Relaxed structures: P4/mmm FePt(101) on R-3m Sr3P2O8(0001)

2 cells of FePt(101) on 1 of Sr3P2O8(0001), with [1-1-1] along [1-210]; the film is strained by +0.9% and −1.7% in the plane and +0.4% along its normal. The learned potential PET-MAD placed the film on the substrate, for up to three pairs of terminations. DFT then relaxed up to 6 Å on each side of the interface, with the rest of the substrate held and the rest of the film rigid, and the same atoms of each slab alone.

The interface (12 Fe, 24 O, 6 P, 12 Pt and 9 Sr atoms), relaxed in r2SCAN+rVV10:
63
Lattice="5.3633 0 0 -2.6816 4.6447 0 0 0 44.8" pbc="T T F"
Sr -2.68 4.644 6.614
O 2.671 0.104 6.976
O 1.434 2.281 6.985
O 3.938 2.265 6.988
P 2.681 1.547 7.52
Sr 0.002 3.102 8.927
O 2.68 4.639 8.921
O 2.679 1.536 9.062
P 2.681 4.644 10.454
O 0.002 1.458 10.961
O -1.422 3.913 10.965
O 1.417 3.918 10.965
Sr 2.682 1.548 11.488
Sr 0 3.096 13.04
O 1.258 0.726 13.58
O 4.105 0.726 13.58
O 2.682 3.192 13.58
P 0 0 14.106
O 0 3.096 15.474
O 0 0 15.635
Sr 2.682 1.548 15.555
P 0 3.096 17.003
O -1.258 2.37 17.529
O 1.258 2.37 17.529
O 0 4.549 17.529
Sr 0 0 18.069
Sr 2.682 1.548 19.621
O 1.25 3.818 20.006
O -0.007 1.63 20.183
O -1.274 3.824 20.181
P 0.019 3.108 20.624
O 0.203 3.215 22.132
O 2.998 1.734 22.207
Sr 2.451 4.51 22.18
P 2.604 1.503 23.687
O 1.29 0.745 23.82
O 3.747 0.715 24.389
O 2.495 2.885 24.393
Sr -0.162 3.001 24.447
Fe 3.794 0.714 26.767
Fe 2.514 2.928 26.759
Pt 1.11 0.646 27.166
Pt -0.16 3.008 27.268
Pt 3.202 1.85 29.069
Pt 1.851 4.166 29.065
Fe 0.506 1.803 29.389
Fe -0.866 4.178 29.392
Pt 1.912 1.097 31.447
Fe 4.55 1.065 31.381
Pt 0.56 3.413 31.432
Fe 3.207 3.393 31.383
Pt 0.538 0.292 33.616
Fe 3.219 0.292 33.616
Pt -0.803 2.614 33.616
Fe 1.878 2.614 33.616
Fe 0.467 1.799 35.823
Pt 3.149 1.799 35.823
Fe -0.874 4.122 35.823
Pt 1.808 4.122 35.823
Pt 1.737 0.984 38.03
Fe 4.419 0.984 38.03
Pt 0.396 3.307 38.03
Fe 3.078 3.307 38.03

The strained slab of P4/mmm FePt(101) alone (12 Fe and 12 Pt atoms), relaxed in r2SCAN+rVV10:
24
Lattice="5.3633 0 0 -2.6816 4.6447 0 0 0 25.6" pbc="T T F"
Fe 3.615 0.599 7.252
Fe 2.295 2.882 7.253
Pt 0.956 0.591 7.383
Pt -0.35 2.933 7.39
Pt 1.995 4.272 9.446
Pt 3.348 1.957 9.456
Fe 0.66 1.943 9.583
Fe -0.691 4.283 9.583
Fe -0.659 1.177 11.694
Pt 2.037 1.192 11.721
Fe -2.002 3.504 11.694
Pt 0.693 3.512 11.717
Pt 0.681 0.396 13.903
Fe 3.362 0.396 13.903
Pt -0.66 2.719 13.903
Fe 2.022 2.719 13.903
Fe 0.61 1.904 16.11
Pt 3.292 1.904 16.11
Fe -0.731 4.226 16.11
Pt 1.951 4.226 16.11
Pt 1.88 1.089 18.317
Fe 4.562 1.089 18.317
Pt 0.539 3.411 18.317
Fe 3.221 3.411 18.317
